Relaxed structures from a DFT study of gaseous SiMe2Br2; name: dibromodimethylsilane

They can include metastable forms and fragments. An ion may have rearranged or come apart. Learned potentials proposed many of the starting structures.

The neutral form of SiMe2Br2 (2 Br, 2 C, 6 H and 1 Si atoms, singlet), relaxed in ωB97X-D3(BJ):
11
pbc="F F F"
Si -0.219 -0.322 -0.461
C -1.304 0.535 0.771
H -1.11 0.15 1.775
H -1.108 1.611 0.76
H -2.356 0.37 0.531
C 1.596 -0.112 -0.161
H 1.862 0.948 -0.194
H 1.863 -0.514 0.819
H 2.171 -0.64 -0.924
Br -0.698 0.459 -2.479
Br -0.697 -2.486 -0.437

The cation of SiMe2Br2 (2 Br, 2 C, 6 H and 1 Si atoms, charge +1, doublet), relaxed in ωB97X-D3(BJ):
11
pbc="F F F"
Si -0.131 -0.209 -0.349
C -1.366 0.684 0.659
H -1.36 0.288 1.679
H -1.1 1.745 0.706
H -2.369 0.586 0.243
C 1.645 -0.237 0.084
H 2.03 0.787 0.109
H 1.771 -0.671 1.08
H 2.223 -0.819 -0.636
Br -0.462 0.098 -2.575
Br -0.882 -2.251 -1

The anion of SiMe2Br2 (2 Br, 2 C, 6 H and 1 Si atoms, charge -1, doublet), relaxed in ωB97X-D3(BJ):
11
pbc="F F F"
Si -0.31 -0.449 -0.65
C -1.32 0.459 0.67
H -1.081 0.057 1.658
H -1.094 1.528 0.637
H -2.391 0.328 0.495
C 1.52 -0.17 -0.253
H 1.743 0.9 -0.275
H 1.75 -0.578 0.735
H 2.155 -0.67 -0.988
Br -0.491 1.314 -2.408
Br -0.482 -2.72 0.379
